Relaxed structures: Pm-3m ScRh3(100) on P42/nmc ZrO2(001)

4 cells of ScRh3(100) on 5 of ZrO2(001), with [001] along [120]; the film is strained by +3.3% and +3.3% in the plane and −3.8% along its normal. The learned potential PET-MAD placed the film on the substrate, for up to three pairs of terminations. DFT then relaxed up to 6 Å on each side of the interface, with the rest of the substrate held and the rest of the film rigid, and the same atoms of each slab alone.

The strained slab of Pm-3m ScRh3(100) alone (36 Rh and 12 Sc atoms), relaxed in r2SCAN+rVV10:
48
Lattice="3.5958 7.1917 0 -7.1917 3.5958 0 0 0 22.4" pbc="T T F"
Sc -1.797 1.837 6.565
Sc -5.393 3.635 6.565
Sc 0.001 5.433 6.565
Sc -3.595 7.231 6.565
Rh 0.901 2.736 6.73
Rh -2.695 4.533 6.73
Rh 2.699 6.331 6.73
Rh -0.897 8.129 6.73
Rh 0.002 0.938 8.409
Rh -3.594 2.736 8.409
Rh -0.897 3.635 8.409
Rh 1.8 4.534 8.409
Rh -4.493 5.433 8.409
Rh -1.796 6.332 8.409
Rh 0.901 7.231 8.409
Rh -2.695 9.028 8.409
Sc -1.796 1.837 10.296
Sc -5.392 3.635 10.296
Sc 0.001 5.433 10.296
Sc -3.594 7.231 10.296
Rh 0.9 2.736 10.356
Rh -2.695 4.534 10.356
Rh 2.698 6.331 10.356
Rh -0.898 8.129 10.356
Rh 0.001 0.938 12.169
Rh -3.595 2.735 12.169
Rh -0.897 3.635 12.168
Rh 1.799 4.533 12.169
Rh -4.493 5.433 12.168
Rh -1.797 6.331 12.169
Rh 0.901 7.231 12.168
Rh -2.695 9.029 12.168
Sc -1.795 1.841 14.036
Sc -5.391 3.639 14.036
Sc 0.002 5.437 14.036
Sc -3.593 7.235 14.036
Rh 0.901 2.735 14.063
Rh -2.695 4.533 14.063
Rh 2.699 6.331 14.063
Rh -0.897 8.129 14.063
Rh 0.001 0.934 15.791
Rh -3.595 2.732 15.791
Rh -0.893 3.636 15.791
Rh 1.799 4.529 15.791
Rh -4.489 5.434 15.791
Rh -1.797 6.327 15.791
Rh 0.905 7.232 15.791
Rh -2.691 9.03 15.791

The interface (70 O, 36 Rh, 12 Sc and 35 Zr atoms), relaxed in r2SCAN+rVV10:
153
Lattice="3.5958 7.1917 0 -7.1917 3.5958 0 0 0 43.2" pbc="T T F"
O -5.412 3.603 7.321
O -1.817 3.603 7.321
O 1.779 3.603 7.321
O -1.817 7.199 7.321
O 1.779 7.199 7.321
Zr -1.815 1.804 8.269
Zr -5.41 5.4 8.269
Zr -1.815 5.4 8.269
Zr 1.781 5.4 8.269
Zr -1.815 8.995 8.269
O -3.612 1.808 9.206
O -0.016 1.808 9.206
O -3.612 5.404 9.206
O -0.016 5.404 9.206
O -3.612 9 9.206
O -5.41 3.605 9.938
O -1.815 3.605 9.938
O 1.781 3.605 9.938
O -1.815 7.201 9.938
O 1.781 7.201 9.938
Zr -3.615 3.597 10.909
Zr -0.019 3.597 10.909
Zr -3.615 7.193 10.909
Zr -0.019 7.193 10.909
Zr 3.577 7.193 10.909
O -0.006 1.799 11.914
O -3.602 5.395 11.914
O -0.006 5.395 11.914
O -3.602 8.991 11.914
O -0.006 8.991 11.914
O -5.395 3.596 12.519
O -1.799 3.596 12.519
O 1.796 3.596 12.519
O -1.8 7.192 12.519
O 1.796 7.192 12.519
Zr -1.798 1.798 13.528
Zr -5.394 5.394 13.528
Zr -1.798 5.394 13.528
Zr 1.798 5.394 13.528
Zr -1.798 8.99 13.528
O -3.596 1.798 14.569
O 0 1.798 14.569
O -3.596 5.394 14.569
O 0 5.394 14.569
O -3.596 8.99 14.569
O -5.394 3.596 15.088
O -1.798 3.596 15.088
O 1.798 3.596 15.088
O -1.798 7.192 15.088
O 1.798 7.192 15.088
Zr 0 0 16.129
Zr -3.596 3.596 16.129
Zr 0 3.596 16.129
Zr -3.596 7.192 16.129
Zr 0 7.192 16.129
O -3.596 1.798 17.17
O 0 1.798 17.17
O -3.596 5.394 17.17
O 0 5.394 17.17
O -3.596 8.99 17.17
O -5.394 3.596 17.688
O -1.798 3.596 17.688
O 1.798 3.596 17.688
O -1.798 7.192 17.688
O 1.798 7.192 17.688
Zr -1.798 1.798 18.729
Zr -5.394 5.394 18.729
Zr -1.798 5.394 18.729
Zr 1.798 5.394 18.729
Zr -1.798 8.99 18.729
O -3.598 1.799 19.75
O -0.001 1.797 19.749
O -0.001 5.394 19.743
O -3.595 5.39 19.758
O -3.598 8.992 19.758
O -5.402 3.596 20.332
O -1.798 3.592 20.322
O 1.795 3.595 20.321
O -1.808 7.192 20.324
O 1.785 7.197 20.322
Zr -0.011 0.009 21.337
Zr -3.593 3.592 21.333
Zr 0.01 3.591 21.331
Zr -0.016 7.203 21.331
Zr -3.602 7.192 21.365
O -0.005 1.805 22.326
O -3.645 5.378 22.349
O -0.03 5.397 22.314
O -3.618 9.006 22.349
O -0.061 8.989 22.328
O -5.443 3.596 23.034
O -1.896 3.587 22.981
O -5.384 7.201 22.983
O -1.893 7.183 22.989
O 1.816 7.205 22.979
Zr -1.86 5.371 23.919
Zr 1.77 5.417 23.913
Zr -1.847 1.799 23.977
Zr -5.439 5.397 23.963
Zr -1.852 8.989 23.965
O -0.031 2.225 24.804
O -0.042 5.395 24.802
O -0.068 8.562 24.802
O -3.623 5.561 24.962
O -3.66 8.807 24.961
Rh -3.632 7.182 26.469
Rh -5.428 3.583 26.645
Rh -2.68 4.458 26.57
Rh 2.608 6.314 26.576
Rh 0.826 2.49 26.654
Rh -0.873 8.279 26.664
Rh -1.828 1.789 26.759
Rh -0.035 5.384 26.773
Rh -0.964 3.623 28.448
Sc 1.839 4.433 28.364
Rh -4.514 5.41 28.419
Sc -1.911 6.335 28.363
Rh -2.747 8.956 28.413
Sc -0.005 0.848 28.492
Sc -3.651 2.736 28.493
Rh 0.897 7.15 28.451
Rh -1.83 1.79 30.307
Rh 0.889 2.698 30.297
Rh -5.426 3.587 30.339
Rh -2.711 4.512 30.316
Rh -0.032 5.386 30.254
Rh 2.651 6.257 30.313
Rh -3.628 7.183 30.297
Rh -0.956 8.074 30.294
Sc -0.034 0.89 32.145
Sc -3.63 2.688 32.145
Sc 1.764 4.486 32.145
Sc -1.832 6.284 32.145
Rh -0.93 3.586 32.168
Rh -4.526 5.384 32.168
Rh 0.868 7.182 32.168
Rh -2.728 8.98 32.168
Rh -1.829 1.788 34.031
Rh 0.868 2.687 34.03
Rh -5.425 3.586 34.031
Rh -2.728 4.485 34.03
Rh -0.031 5.384 34.031
Rh 2.666 6.283 34.03
Rh -3.627 7.182 34.031
Rh -0.93 8.081 34.03
Sc -0.032 0.891 35.849
Sc -3.628 2.689 35.849
Rh -0.926 3.586 35.801
Sc 1.766 4.487 35.849
Rh -4.522 5.384 35.801
Sc -1.83 6.285 35.849
Rh 0.871 7.182 35.801
Rh -2.724 8.98 35.801

The strained slab of Pm-3m ScRh3(100) alone (36 Rh and 12 Sc atoms), relaxed in r2SCAN+rVV10:
48
Lattice="3.5958 7.1917 0 -7.1917 3.5958 0 0 0 22.4" pbc="T T F"
Rh -1.838 1.789 6.598
Rh 0.861 2.689 6.598
Rh -5.434 3.587 6.598
Rh -2.735 4.487 6.598
Rh -0.04 5.385 6.598
Rh 2.659 6.285 6.598
Rh -3.636 7.183 6.598
Rh -0.937 8.083 6.598
Sc -0.04 0.891 8.35
Sc -3.636 2.689 8.35
Rh -0.938 3.588 8.394
Sc 1.758 4.487 8.35
Rh -4.534 5.386 8.394
Sc -1.838 6.285 8.35
Rh 0.86 7.184 8.394
Rh -2.736 8.982 8.394
Rh -1.838 1.79 10.239
Rh 0.86 2.689 10.239
Rh -5.434 3.588 10.239
Rh -2.736 4.487 10.239
Rh -0.04 5.386 10.239
Rh 2.658 6.285 10.239
Rh -3.636 7.184 10.239
Rh -0.938 8.082 10.239
Sc -0.042 0.892 12.087
Sc -3.638 2.69 12.087
Rh -0.938 3.588 12.11
Sc 1.756 4.488 12.087
Rh -4.533 5.386 12.11
Sc -1.84 6.285 12.087
Rh 0.86 7.183 12.11
Rh -2.736 8.981 12.11
Rh -1.837 1.79 13.972
Rh 0.861 2.688 13.972
Rh -5.433 3.588 13.972
Rh -2.735 4.486 13.972
Rh -0.039 5.386 13.972
Rh 2.659 6.284 13.972
Rh -3.635 7.184 13.972
Rh -0.937 8.082 13.972
Rh -0.934 3.588 15.742
Rh -4.53 5.386 15.742
Rh 0.864 7.184 15.742
Rh -2.732 8.981 15.742
Sc -0.039 0.892 15.791
Sc -3.635 2.69 15.791
Sc 1.758 4.488 15.791
Sc -1.837 6.286 15.791
